Relaxed point defects in ZnSbAlTe (Pmm2)

Each is one defect in a periodic cell, named by the atoms that it adds and removes. Nearby atoms may have rearranged, and its site needn't be the most stable one. Unless it was free, the lattice is the bulk crystal's, which may come from another functional.

One interstitial Te atom (Al12Sb12Te13Zn12, charge -1, atomic moments summing to 0.6 μB), relaxed in r2SCAN+rVV10:
49
Lattice="0 8.7128 -6.084 0 -8.7128 -6.084 -13.0025 0 0" pbc="T T T"
Zn -4.44 -0.053 -12.059
Zn -12.981 -0.028 -12.118
Zn -8.664 -0.005 -12.058
Al -10.721 -2.517 -9.426
Al -2.111 -2.19 -9.274
Al -6.418 2.173 -9.297
Al -2.096 2.177 -9.298
Al -6.488 -2.213 -9.216
Al -10.789 2.157 -9.218
Te -10.523 -0.439 -7.973
Te -10.53 4.779 -7.986
Te -6.385 0.023 -7.691
Te -2.205 0.014 -7.697
Te -6.39 4.331 -7.699
Te -2.201 4.337 -7.689
Te -10.819 -4.453 -7.632
Te -6.546 -4.389 -7.641
Te -2.261 -4.215 -7.494
Te -11.834 2.165 -6.887
Zn -8.604 0.029 -6.226
Zn -8.614 4.34 -6.234
Zn -8.675 -4.351 -5.99
Zn -12.991 -4.312 -6.025
Zn -4.45 -4.294 -5.959
Zn -4.298 0.023 -6.011
Zn -4.309 4.335 -6.017
Zn -0.293 0.204 -5.852
Zn -0.247 4.164 -5.878
Sb -8.535 -2.08 -4.774
Sb -8.832 2.186 -4.774
Sb -8.536 6.436 -4.762
Sb -12.933 -6.53 -4.699
Sb -4.274 -6.532 -4.701
Sb -12.955 -2.07 -4.707
Sb -12.952 6.436 -4.718
Sb -8.622 -6.53 -4.623
Sb -4.323 -2.128 -4.597
Sb -4.421 2.18 -4.581
Sb -4.33 6.491 -4.611
Sb -0.43 2.19 -4.106
Al -10.713 -1.846 -3.342
Al -2.108 -2.176 -3.177
Al -10.963 2.171 -3.17
Al -6.679 2.178 -3.23
Al -6.491 -2.147 -3.136
Al -2.548 2.186 -2.721
Te -6.55 0.028 -1.557
Te -10.8 0.088 -1.543
Te -2.25 -0.129 -1.417

One interstitial Sb atom (Al12Sb13Te12Zn12, charge +1), relaxed in r2SCAN+rVV10:
49
Lattice="0 8.7128 -6.084 0 -8.7128 -6.084 -13.0025 0 0" pbc="T T T"
Zn -4.274 -0.005 -12.066
Zn -8.675 0.01 -12.036
Sb -1.024 0.066 -10.945
Sb -8.619 -2.15 -10.665
Sb -4.283 -2.157 -10.636
Sb -4.293 2.153 -10.649
Sb -12.913 -2.425 -10.373
Sb -12.877 2.525 -10.341
Al -6.459 -2.152 -9.185
Al -6.465 2.152 -9.189
Al -10.672 -2.187 -9.061
Al -2.175 2.198 -9.059
Al -2.187 -2.261 -9.026
Al -10.651 2.218 -9.036
Te -6.544 -4.395 -7.665
Te -6.535 4.389 -7.656
Te -10.775 -4.428 -7.582
Te -6.518 0 -7.592
Te -2.256 -4.502 -7.533
Te -10.858 0.009 -7.547
Te -2.221 -0.014 -7.481
Te -10.767 4.457 -7.543
Te -2.263 4.458 -7.55
Zn -13.001 -4.381 -6.136
Zn -0.025 4.429 -6.12
Zn -4.478 -4.461 -6.013
Zn -8.617 -4.379 -5.985
Zn -8.675 0.003 -6.017
Zn -8.594 4.408 -5.962
Zn -4.459 4.461 -6.01
Zn -4.395 0.002 -5.946
Zn -0.042 0.018 -5.946
Sb -4.47 -2.258 -4.734
Sb -8.656 -2.183 -4.679
Sb -0.012 -2.23 -4.676
Sb -8.642 2.191 -4.682
Sb -4.451 2.258 -4.725
Sb -0.01 2.264 -4.672
Sb -8.624 -6.53 -4.592
Al -2.274 -2.349 -3.351
Al -2.264 2.298 -3.33
Al -10.814 -2.234 -3.233
Al -10.807 2.242 -3.245
Al -6.541 -2.159 -3.139
Al -6.531 2.146 -3.14
Te -2.578 -0.033 -2.076
Te -10.718 0.013 -1.717
Te -6.532 -0.006 -1.51
Zn -0.178 0.021 -1.1

One interstitial Sb atom (Al12Sb13Te12Zn12, charge +3), relaxed in r2SCAN+rVV10:
49
Lattice="0 8.7128 -6.084 0 -8.7128 -6.084 -13.0025 0 0" pbc="T T T"
Zn -4.331 0.002 -12.065
Sb -10.834 0.001 -10.784
Al -6.43 -2.139 -9.186
Al -2.238 -2.146 -9.178
Al -6.425 2.142 -9.172
Al -2.237 2.135 -9.183
Al -10.823 -2.397 -9.133
Al -10.843 2.389 -9.137
Te -6.504 -4.354 -7.658
Te -2.169 -4.366 -7.651
Te -2.156 4.353 -7.659
Te -10.834 -4.478 -7.551
Te -10.835 -0.003 -7.618
Te -6.472 -0.003 -7.59
Te -2.194 -0.002 -7.59
Te -6.493 4.361 -7.648
Te -10.83 4.468 -7.553
Zn -4.339 -4.354 -6.065
Zn -8.623 -4.321 -6.061
Zn -0.044 -4.328 -6.064
Zn -8.62 4.326 -6.063
Zn -0.035 4.328 -6.065
Zn -4.321 4.359 -6.067
Zn -8.627 0.003 -6.028
Zn -4.334 0 -5.961
Zn -0.04 0.004 -6.026
Sb -4.333 -6.517 -4.671
Sb -8.667 -2.174 -4.654
Sb -4.343 -2.208 -4.674
Sb -0.008 -2.178 -4.656
Sb -8.655 2.177 -4.652
Sb -4.327 2.211 -4.678
Sb 0 2.181 -4.654
Sb -4.333 6.52 -4.673
Sb -8.622 -6.473 -4.592
Sb -0.05 -6.499 -4.619
Sb -8.62 6.498 -4.62
Sb -0.037 6.482 -4.596
Al -10.839 -2.228 -3.218
Al -6.489 -2.213 -3.192
Al -2.191 -2.221 -3.202
Al -10.829 2.22 -3.218
Al -6.474 2.219 -3.197
Al -2.181 2.211 -3.196
Te -10.827 -0.001 -1.635
Te -6.381 0.007 -1.643
Te -2.282 -0.008 -1.648
Zn -8.397 0.027 -0.064
Zn -0.259 -0.014 -0.08

One interstitial Sb atom (Al12Sb13Te12Zn12, charge -1), loosely relaxed in r2SCAN+rVV10:
49
Lattice="0 8.7128 -6.084 0 -8.7128 -6.084 -13.0025 0 0" pbc="T T T"
Zn -4.376 0.011 -12.155
Zn -8.722 -0.013 -12.08
Zn -0.021 0.047 -12.093
Al -10.887 -2.682 -9.624
Al -2.269 -2.145 -9.252
Al -6.52 2.165 -9.32
Al -2.233 2.207 -9.295
Al -6.689 -2.072 -9.242
Al -10.903 2.278 -9.109
Te -9.697 -0.772 -8.526
Te -6.464 4.341 -7.77
Te -2.241 0.047 -7.686
Te -2.269 4.354 -7.664
Te -10.923 4.572 -7.685
Te -10.92 -4.466 -7.644
Te -6.538 -4.193 -7.561
Te -2.254 -4.238 -7.56
Te -6.419 0.113 -7.584
Sb -11.07 0.903 -6.886
Zn -8.657 4.129 -6.312
Zn -0.104 4.351 -6.087
Zn -8.743 -4.343 -6.019
Zn -0.056 -4.34 -6.003
Zn -4.302 0.095 -5.997
Zn -4.414 4.427 -6.012
Zn -4.402 -4.234 -5.939
Zn -0.267 0.038 -5.93
Zn -8.63 0.108 -5.906
Sb -8.603 6.308 -4.985
Sb -4.372 -6.505 -4.729
Sb -8.733 -2.139 -4.659
Sb -0.152 6.528 -4.719
Sb -8.762 -6.515 -4.627
Sb -0.018 -6.508 -4.613
Sb -4.38 -2.063 -4.585
Sb -0.077 -2.149 -4.635
Sb -4.366 2.268 -4.601
Sb -4.46 6.597 -4.62
Sb -8.597 2.275 -4.517
Sb -0.158 2.26 -4.545
Al -6.583 -2.103 -3.161
Al -10.892 -2.031 -3.18
Al -10.891 2.162 -3.193
Al -2.211 -2.148 -3.125
Al -6.473 2.344 -3.038
Al -2.271 2.3 -3.038
Te -10.884 0.063 -1.553
Te -6.551 0.078 -1.556
Te -2.192 0.048 -1.541

One interstitial Sb atom (Al12Sb13Te12Zn12, charge -3), loosely relaxed in r2SCAN+rVV10:
49
Lattice="0 8.7128 -6.084 0 -8.7128 -6.084 -13.0025 0 0" pbc="T T T"
Sb -8.75 -2.027 -10.641
Sb -4.257 2.116 -10.65
Al -10.702 3.18 -9.74
Al -11.066 -1.467 -9.415
Al -1.888 1.993 -9.389
Al -2.298 -2.218 -9.279
Al -6.523 -2.133 -9.279
Sb -12.194 1.111 -9.274
Al -6.475 2.165 -9.264
Te -10.69 -4.286 -7.806
Te -6.361 -4.346 -7.752
Te -2.145 -4.341 -7.717
Te -2.139 4.151 -7.675
Te -2.294 -0.111 -7.604
Te -6.503 -0.006 -7.626
Te -6.51 4.264 -7.526
Te -10.755 4.508 -7.396
Te -10.768 -0.565 -6.995
Zn -8.53 -4.337 -6.229
Zn -4.345 -8.687 -6.072
Zn -4.246 -4.496 -6.093
Zn -4.38 -0.14 -5.972
Zn -0.142 -0.025 -5.95
Zn -4.282 4.254 -6.015
Zn -0.029 4.273 -5.996
Zn -8.484 -0.047 -5.823
Zn -8.628 4.436 -5.803
Sb -0.52 -6.35 -5.552
Zn -11.885 -4.33 -5.442
Sb -8.517 -6.484 -4.773
Sb -4.406 6.52 -4.754
Sb -0.259 -2.253 -4.666
Sb -4.339 2.077 -4.651
Sb -0.165 6.502 -4.739
Sb -4.455 -2.355 -4.65
Sb -8.583 -2.307 -4.583
Sb -12.997 2.133 -4.568
Sb -8.708 2.173 -4.574
Al -10.951 -2.594 -3.428
Al -6.502 2.151 -3.183
Al -2.324 -2.387 -3.145
Al -2.198 2.168 -3.141
Al -6.514 -2.302 -3.044
Al -10.85 2.136 -3
Te -10.828 -0.152 -1.675
Te -2.289 -0.144 -1.697
Te -6.512 -0.024 -1.578
Zn -0.021 -0.086 -0.154
Zn -8.745 0.028 -0.027

One interstitial Sb atom (Al12Sb13Te12Zn12, charge -2, atomic moments summing to 0.5 μB), loosely relaxed in r2SCAN+rVV10:
49
Lattice="0 8.7128 -6.084 0 -8.7128 -6.084 -13.0025 0 0" pbc="T T T"
Zn -8.644 0.019 -12.088
Zn 0 -0.003 -12.107
Sb -4.276 2.086 -10.672
Al -10.826 3.142 -9.777
Sb -12.401 1.159 -9.43
Al -6.472 -2.171 -9.282
Al -2.274 -2.152 -9.315
Al -1.95 2.055 -9.31
Al -10.872 -2.15 -9.2
Al -6.466 2.133 -9.225
Te -2.228 -4.296 -7.806
Te -10.67 -4.376 -7.749
Te -6.416 -4.37 -7.728
Te -2.141 4.22 -7.675
Te -6.502 -0.051 -7.616
Te -2.299 -0.123 -7.559
Te -6.47 4.269 -7.564
Te -10.771 4.536 -7.493
Te -10.737 -0.316 -7.337
Zn -4.274 -4.516 -6.108
Zn -8.51 -4.369 -6.107
Zn -4.392 -0.14 -5.953
Zn -0.051 -0.109 -6.031
Zn -4.268 4.247 -6.004
Zn -0.025 4.307 -6.015
Zn -8.548 -0.115 -5.877
Zn -8.604 4.373 -5.931
Sb -0.76 -6.247 -5.666
Zn -12.067 -4.361 -5.498
Sb -4.377 6.52 -4.778
Sb -8.563 -6.503 -4.67
Sb -4.445 -2.368 -4.672
Sb -0.025 2.103 -4.656
Sb -0.046 6.499 -4.656
Sb -8.688 2.137 -4.648
Sb -4.338 2.073 -4.634
Sb -8.678 6.575 -4.603
Sb -8.681 -2.292 -4.538
Sb -0.053 -2.203 -4.547
Al -2.287 -2.361 -3.204
Al -10.86 2.149 -3.164
Al -6.517 2.143 -3.19
Al -6.52 -2.29 -3.086
Al -10.885 -2.102 -3.069
Al -2.182 2.143 -3.132
Te -2.229 -0.18 -1.688
Te -6.516 -0.027 -1.586
Te -10.811 0.069 -1.498
Zn -4.329 0 -0.031

One interstitial Al atom (Al13Sb12Te12Zn12, charge +3), relaxed in r2SCAN+rVV10:
49
Lattice="0 8.7128 -6.084 0 -8.7128 -6.084 -13.0025 0 0" pbc="T T T"
Zn -8.634 0.001 -12.117
Zn -4.363 0 -12.117
Al -10.739 -2.301 -9.266
Al -2.256 -2.296 -9.263
Al -12.998 -0.002 -9.334
Al -10.741 2.289 -9.26
Al -2.26 2.294 -9.265
Al -6.497 -2.206 -9.22
Al -6.501 2.201 -9.22
Te -10.847 -0.009 -7.682
Te -6.498 -0.003 -7.666
Te -2.145 0.003 -7.685
Te -10.795 -4.403 -7.625
Te -6.497 -4.369 -7.646
Te -2.201 -4.402 -7.625
Te -10.796 4.397 -7.624
Te -6.501 4.365 -7.648
Te -2.204 4.398 -7.626
Zn -13 -4.191 -6.203
Zn 0.001 4.189 -6.203
Zn -8.618 -4.365 -6.028
Zn -4.378 -4.365 -6.031
Zn -8.618 4.365 -6.029
Zn -4.381 4.366 -6.032
Zn -12.997 0 -5.93
Zn -8.458 0 -5.873
Zn -4.542 0.001 -5.873
Sb -8.625 -6.54 -4.67
Sb -4.378 -6.539 -4.672
Sb -8.62 6.54 -4.673
Sb -4.373 6.54 -4.672
Sb -13.001 -6.431 -4.646
Sb -8.668 -2.211 -4.64
Sb -4.33 -2.212 -4.643
Sb 0 -2.201 -4.606
Sb -12.999 2.199 -4.605
Sb -8.666 2.212 -4.641
Sb -4.333 2.213 -4.641
Sb -12.999 6.429 -4.649
Al -10.816 -2.153 -3.155
Al -6.498 -2.172 -3.153
Al -2.185 -2.153 -3.154
Al -10.813 2.148 -3.155
Al -2.184 2.149 -3.157
Al -6.5 2.17 -3.15
Te -6.499 -0.002 -1.561
Te -10.814 -0.002 -1.531
Te -2.184 -0.001 -1.532
Zn -13.001 0 -0.034

Zn in place of one Te atom (Al12Sb12Te11Zn13, charge -2), relaxed in r2SCAN+rVV10:
48
Lattice="0 8.7128 -6.084 0 -8.7128 -6.084 -13.0025 0 0" pbc="T T T"
Zn -4.349 0 -12.122
Zn -12.977 0.016 -12.03
Zn -8.722 -0.007 -12.024
Sb -8.827 -2.174 -10.6
Sb -8.868 2.132 -10.561
Al -6.565 -2.182 -9.265
Al -2.197 -2.187 -9.302
Al -6.582 2.167 -9.264
Al -2.224 2.199 -9.315
Al -10.946 -2.117 -8.863
Al -11.003 2.07 -8.799
Te -2.133 -4.369 -7.674
Te -6.37 -0.004 -7.67
Te -2.248 0.009 -7.725
Te -2.126 4.383 -7.691
Te -10.844 -4.514 -7.642
Te -6.544 -4.343 -7.607
Zn -10.579 -0.047 -7.609
Te -6.525 4.338 -7.621
Te -10.833 4.499 -7.648
Zn -12.836 0.078 -6.643
Zn -8.625 0.005 -6.301
Zn -4.323 -4.33 -6.087
Zn -4.309 4.339 -6.085
Zn -12.972 -4.34 -5.971
Zn -4.301 0.004 -5.992
Zn -12.968 4.379 -5.987
Zn -8.743 -4.41 -5.904
Zn -8.709 4.381 -5.937
Sb -12.932 -2.005 -4.844
Sb -12.947 2.075 -4.799
Sb -4.413 -6.501 -4.692
Sb -8.626 -2.112 -4.713
Sb -8.619 2.1 -4.703
Sb -4.383 6.504 -4.68
Sb -12.971 -6.503 -4.564
Sb -4.307 -2.182 -4.625
Sb -4.314 2.19 -4.625
Sb -12.962 6.529 -4.576
Al -6.514 -2.205 -3.156
Al -10.818 -2.119 -3.246
Al -2.06 -2.133 -3.239
Al -10.811 2.11 -3.235
Al -2.078 2.161 -3.226
Al -6.514 2.199 -3.143
Te -10.846 -0.007 -1.567
Te -2.131 0.011 -1.554
Te -6.543 -0.01 -1.536

Zn in place of one Te atom (Al12Sb12Te11Zn13, charge -4), relaxed in r2SCAN+rVV10:
48
Lattice="0 8.7128 -6.084 0 -8.7128 -6.084 -13.0025 0 0" pbc="T T T"
Zn -8.672 0.008 -12.087
Zn 0 -0.002 -12.075
Al -6.536 -2.123 -9.305
Al -2.123 -2.133 -9.319
Al -6.547 2.129 -9.314
Al -2.133 2.114 -9.309
Al -10.825 -1.858 -9.112
Al -10.838 1.851 -9.106
Te -10.857 -4.29 -7.7
Te -6.564 0.011 -7.653
Te -2.122 -0.016 -7.653
Te -10.826 4.289 -7.706
Te -6.488 -4.27 -7.641
Te -2.201 -4.273 -7.647
Zn -10.883 -0.01 -7.638
Te -6.478 4.272 -7.648
Te -2.192 4.262 -7.643
Zn -12.697 -0.005 -6.188
Zn -9.024 0.027 -6.229
Zn -4.344 0.002 -6.169
Zn -12.99 -4.299 -6.037
Zn -8.727 -4.293 -6.038
Zn -4.341 -4.304 -5.995
Zn -12.961 4.295 -6.046
Zn -8.697 4.305 -6.036
Zn -4.337 4.301 -5.997
Sb -12.955 -6.487 -4.687
Sb -8.728 -6.484 -4.689
Sb -4.339 -6.546 -4.686
Sb -8.685 -2.096 -4.662
Sb -12.941 6.481 -4.69
Sb -8.713 6.497 -4.69
Sb -4.334 6.542 -4.688
Sb -4.346 -2.121 -4.622
Sb -0.016 -2.119 -4.635
Sb -8.677 2.119 -4.642
Sb -4.343 2.122 -4.62
Sb -0.004 2.113 -4.643
Al -6.555 -2.233 -3.167
Al -6.542 2.224 -3.153
Al -2.14 2.23 -3.158
Al -10.841 -2.221 -3.133
Al -2.151 -2.229 -3.148
Al -10.842 2.222 -3.124
Te -10.841 -0.001 -1.567
Te -6.521 -0.009 -1.589
Te -2.152 0.007 -1.586
Zn -4.338 -0.001 -0.02

Zn in place of one Te atom (Al12Sb12Te11Zn13, charge -3, atomic moments summing to 0.4 μB), relaxed in r2SCAN+rVV10:
48
Lattice="0 8.7128 -6.084 0 -8.7128 -6.084 -13.0025 0 0" pbc="T T T"
Zn -12.995 -0.004 -12.108
Zn -8.692 0.006 -12.108
Al -6.549 -2.102 -9.29
Al -2.135 -2.115 -9.296
Al -6.55 2.111 -9.292
Al -2.134 2.098 -9.29
Al -10.852 -1.983 -9.159
Al -10.833 1.983 -9.164
Zn -10.834 -0.001 -7.835
Te -10.852 -4.297 -7.656
Te -6.48 -4.306 -7.677
Te -2.202 -4.315 -7.678
Te -10.835 4.293 -7.661
Te -6.478 4.311 -7.678
Te -2.201 4.303 -7.679
Te -6.657 0.007 -7.618
Te -2.019 -0.012 -7.623
Zn -4.338 0.004 -6.238
Zn -8.682 -4.307 -6.07
Zn -0.014 -4.328 -6.061
Zn -8.671 4.333 -6.065
Zn 0 4.31 -6.073
Zn -4.341 -4.344 -6.008
Zn -4.34 4.344 -6.009
Zn -12.263 -0.017 -5.912
Zn -9.411 0.018 -5.912
Sb -4.343 -6.56 -4.661
Sb -12.973 -6.5 -4.698
Sb -8.707 -6.483 -4.709
Sb -4.347 -2.122 -4.683
Sb -4.343 2.125 -4.679
Sb -12.975 6.485 -4.707
Sb -8.715 6.502 -4.698
Sb -4.343 6.56 -4.665
Sb -12.996 -2.173 -4.621
Sb -8.7 -2.154 -4.63
Sb -12.985 2.154 -4.633
Sb -8.691 2.177 -4.624
Al -6.524 -2.196 -3.189
Al -2.173 -2.195 -3.184
Al -6.516 2.194 -3.182
Al -2.161 2.193 -3.192
Al -10.845 -2.261 -3.098
Al -10.841 2.26 -3.098
Te -10.844 0.001 -1.591
Te -6.518 -0.004 -1.591
Te -2.167 0.002 -1.591
Zn -4.344 0.001 -0.009

Zn in place of one Sb atom (Al12Sb11Te12Zn13, charge +3), loosely relaxed in r2SCAN+rVV10:
48
Lattice="0 8.7128 -6.084 0 -8.7128 -6.084 -13.0025 0 0" pbc="T T T"
Zn -8.639 -0.018 -12.137
Sb -13.001 -2.122 -10.641
Zn -0.001 1.879 -9.924
Al -10.754 -2.168 -9.278
Al -6.496 -2.189 -9.265
Al -2.23 -2.154 -9.25
Al -6.497 2.187 -9.247
Al -10.54 2.177 -9.049
Al -2.459 2.187 -9.047
Te -10.77 -4.377 -7.686
Te -6.499 -4.356 -7.67
Te -2.209 -4.377 -7.681
Te -6.514 0.003 -7.689
Te -6.487 4.369 -7.692
Te -10.838 -0.035 -7.614
Te -2.169 -0.012 -7.591
Te -10.835 4.377 -7.607
Te -2.157 4.397 -7.629
Zn -12.992 -3.926 -6.416
Zn -8.62 -4.312 -6.056
Zn -4.365 -4.338 -6.061
Zn -4.37 4.354 -6.056
Zn -4.376 8.674 -6.062
Zn -12.995 -0.018 -5.978
Zn -8.617 0.023 -6.037
Zn -4.425 0.022 -6.026
Zn -8.593 4.341 -6.045
Zn -0.002 4.403 -5.999
Sb -8.646 -6.518 -4.736
Sb -4.349 -6.546 -4.737
Sb -8.655 -2.164 -4.682
Sb -4.367 -2.178 -4.701
Sb -8.647 2.18 -4.67
Sb -4.352 2.198 -4.678
Sb 0.001 2.197 -4.678
Sb -8.631 6.533 -4.699
Sb -4.346 6.529 -4.682
Sb -0.001 -2.207 -4.565
Al -10.778 -2.193 -3.175
Al -6.505 -2.152 -3.181
Al -2.241 -2.182 -3.199
Al -10.83 2.183 -3.236
Al -6.498 2.184 -3.17
Al -2.172 2.187 -3.236
Te -10.784 0.028 -1.602
Te -6.504 0.012 -1.581
Te -2.228 0.029 -1.609
Zn -0.004 -0.414 -0.34

Zn in place of one Sb atom (Al12Sb11Te12Zn13, charge -3), relaxed in r2SCAN+rVV10:
48
Lattice="0 8.7128 -6.084 0 -8.7128 -6.084 -13.0025 0 0" pbc="T T T"
Zn -8.66 0.079 -12.095
Zn -12.872 0.068 -11.886
Sb -8.884 2.184 -10.634
Sb -4.287 2.176 -10.614
Al -11.509 2.174 -9.64
Al -6.595 2.18 -9.362
Al -1.849 2.171 -9.358
Al -10.839 -2.18 -9.219
Al -6.521 -2.173 -9.25
Al -2.193 -2.199 -9.247
Te -6.487 -4.377 -7.652
Te -10.813 -4.347 -7.653
Te -10.854 0.013 -7.701
Te -6.523 0.012 -7.654
Te -10.869 4.341 -7.703
Te -2.183 4.368 -7.651
Te -2.128 -4.34 -7.641
Te -2.177 -0.026 -7.648
Te -6.528 4.342 -7.65
Zn -12.977 -0.018 -6.077
Zn -8.734 -0.029 -6.067
Zn -12.988 4.371 -6.067
Zn -8.749 4.375 -6.072
Zn -4.294 -8.633 -6.03
Zn -8.663 -4.429 -6.018
Zn -4.288 -4.431 -6.022
Zn -4.327 -0.014 -6.047
Zn -4.33 4.376 -6.043
Zn -12.874 -4.418 -5.796
Zn -0.34 -6.533 -5.073
Sb -8.673 -2.202 -4.662
Sb -4.35 -2.205 -4.671
Sb -8.691 2.176 -4.679
Sb -4.318 2.178 -4.655
Sb -0.006 2.174 -4.676
Sb -8.682 6.552 -4.67
Sb -4.362 6.569 -4.67
Sb -12.994 -2.13 -4.623
Sb -0.002 6.491 -4.625
Al -6.51 -2.189 -3.165
Al -2.183 -2.167 -3.16
Al -10.851 2.18 -3.153
Al -6.511 2.176 -3.198
Al -10.831 -2.176 -3.132
Al -2.149 2.17 -3.125
Te -10.808 -0.003 -1.568
Te -6.491 0.017 -1.57
Te -2.127 -0.03 -1.548

Zn in place of one Sb atom (Al12Sb11Te12Zn13, charge -2, atomic moments summing to 0.5 μB), relaxed in r2SCAN+rVV10:
48
Lattice="0 8.7128 -6.084 0 -8.7128 -6.084 -13.0025 0 0" pbc="T T T"
Zn -8.698 0.031 -12.133
Zn -4.3 0.031 -12.144
Sb 0.001 -1.899 -10.816
Zn 0.001 2.173 -10.415
Al -10.876 -2.127 -9.263
Al -2.125 -2.131 -9.267
Al -10.948 2.18 -9.283
Al -6.5 2.175 -9.304
Al -2.054 2.171 -9.283
Al -6.498 -2.155 -9.245
Te -10.842 -4.36 -7.715
Te -6.496 -4.36 -7.656
Te -2.158 -4.368 -7.717
Te -10.81 -0.018 -7.59
Te -6.501 0.012 -7.641
Te -2.186 -0.027 -7.59
Te -6.502 4.339 -7.643
Te -10.812 4.377 -7.597
Te -2.191 4.367 -7.598
Zn -12.99 -8.136 -6.084
Zn -0.005 -4.921 -6.071
Zn -8.699 -4.38 -6.058
Zn -4.301 -4.383 -6.055
Zn -13 -0.12 -5.958
Zn -8.663 -0.034 -6.014
Zn -4.333 -0.034 -6.026
Zn -8.668 4.399 -6.029
Zn -4.339 4.39 -6.022
Zn -0.001 4.495 -5.966
Sb -13.001 -2.45 -4.739
Sb -13 2.187 -4.701
Sb -8.647 2.185 -4.686
Sb -4.352 2.177 -4.682
Sb -8.7 -6.528 -4.62
Sb -4.301 -6.536 -4.621
Sb -8.667 -2.212 -4.639
Sb -4.332 -2.209 -4.642
Sb -8.668 6.568 -4.638
Sb -4.332 6.568 -4.646
Al -10.877 -2.23 -3.184
Al -6.498 -2.21 -3.161
Al -2.125 -2.236 -3.182
Al -10.824 2.178 -3.215
Al -6.5 2.171 -3.176
Al -2.173 2.169 -3.213
Te -10.836 0.003 -1.633
Te -6.504 -0.01 -1.568
Te -2.157 -0.006 -1.63

Al in place of one Te atom (Al13Sb12Te11Zn12, charge +1), loosely relaxed in r2SCAN+rVV10:
48
Lattice="0 8.7128 -6.084 0 -8.7128 -6.084 -13.0025 0 0" pbc="T T T"
Zn -12.984 0.013 -12.065
Zn -8.683 0.002 -12.064
Zn -4.333 0.001 -12.127
Sb -8.741 -2.153 -10.64
Sb -12.916 2.157 -10.624
Al -6.512 -2.203 -9.268
Al -2.178 -2.219 -9.272
Al -6.486 2.217 -9.272
Al -2.159 2.204 -9.273
Al -10.872 -2.271 -9.03
Al -10.788 2.248 -9.009
Te -6.505 -4.386 -7.663
Te -2.145 -4.4 -7.665
Al -10.813 -0.033 -7.694
Te -6.47 0.012 -7.696
Te -2.203 -0.011 -7.701
Te -6.522 4.403 -7.675
Te -2.161 4.393 -7.678
Te -10.844 -4.529 -7.636
Te -10.828 4.513 -7.63
Zn -8.672 -4.432 -6.067
Zn -4.327 -4.363 -6.078
Zn -4.341 4.377 -6.087
Zn -0.008 4.441 -6.069
Zn -12.996 -4.446 -6.039
Zn -4.335 0.003 -6.035
Zn -8.665 4.45 -6.041
Zn -8.427 0.028 -5.938
Zn -0.25 -0.003 -5.941
Sb -4.324 -6.52 -4.676
Sb -12.974 -2.227 -4.719
Sb -8.71 -2.217 -4.741
Sb -4.337 -2.182 -4.689
Sb -12.972 2.227 -4.731
Sb -8.686 2.241 -4.704
Sb -4.338 2.193 -4.695
Sb -4.345 6.524 -4.671
Sb -8.701 -6.542 -4.579
Sb -12.968 6.549 -4.585
Al -10.835 -2.109 -3.195
Al -6.515 -2.143 -3.214
Al -2.17 -2.144 -3.2
Al -10.836 2.096 -3.2
Al -6.494 2.157 -3.19
Al -2.163 2.155 -3.213
Te -10.835 -0.003 -1.557
Te -6.529 -0.002 -1.561
Te -2.136 0.01 -1.565

Al in place of one Te atom (Al13Sb12Te11Zn12, charge +3), relaxed in r2SCAN+rVV10:
48
Lattice="0 8.7128 -6.084 0 -8.7128 -6.084 -13.0025 0 0" pbc="T T T"
Zn -12.98 0.009 -12.111
Zn -8.62 -0.009 -12.121
Zn -4.34 0.004 -12.1
Sb -8.658 2.114 -10.67
Al -10.822 -2.453 -9.338
Al -10.846 2.379 -9.305
Al -2.255 -2.281 -9.231
Al -6.49 -2.231 -9.166
Al -6.502 2.212 -9.174
Al -2.259 2.267 -9.227
Al -12.382 0.003 -8.979
Te -2.053 -0.008 -7.709
Te -10.776 -4.439 -7.596
Te -6.476 -4.396 -7.589
Te -2.177 -4.409 -7.62
Te -6.419 -0.007 -7.649
Te -10.788 4.412 -7.607
Te -6.478 4.372 -7.596
Te -2.176 4.405 -7.618
Zn -12.984 -4.269 -6.16
Zn -12.985 4.264 -6.158
Zn -8.611 -4.409 -5.977
Zn -4.327 -4.361 -5.994
Zn -8.621 4.38 -5.993
Zn -4.327 4.362 -5.995
Zn -4.37 0 -5.934
Zn -0.112 0.004 -5.863
Zn -8.256 -0.013 -5.773
Sb -4.384 -6.539 -4.639
Sb -0.073 -6.462 -4.649
Sb -12.928 -2.219 -4.632
Sb -8.625 -2.234 -4.621
Sb -4.28 -2.193 -4.629
Sb -12.937 2.217 -4.617
Sb -8.632 2.21 -4.627
Sb -4.282 2.192 -4.631
Sb -4.383 6.542 -4.643
Sb -0.057 6.474 -4.643
Sb -8.633 6.573 -4.596
Al -2.123 -2.144 -3.152
Al -6.448 -2.186 -3.128
Al -10.772 -2.136 -3.137
Al -10.774 2.109 -3.132
Al -2.132 2.137 -3.147
Al -6.452 2.17 -3.134
Te -10.806 -0.014 -1.5
Te -6.481 -0.006 -1.542
Te -2.142 -0.004 -1.51
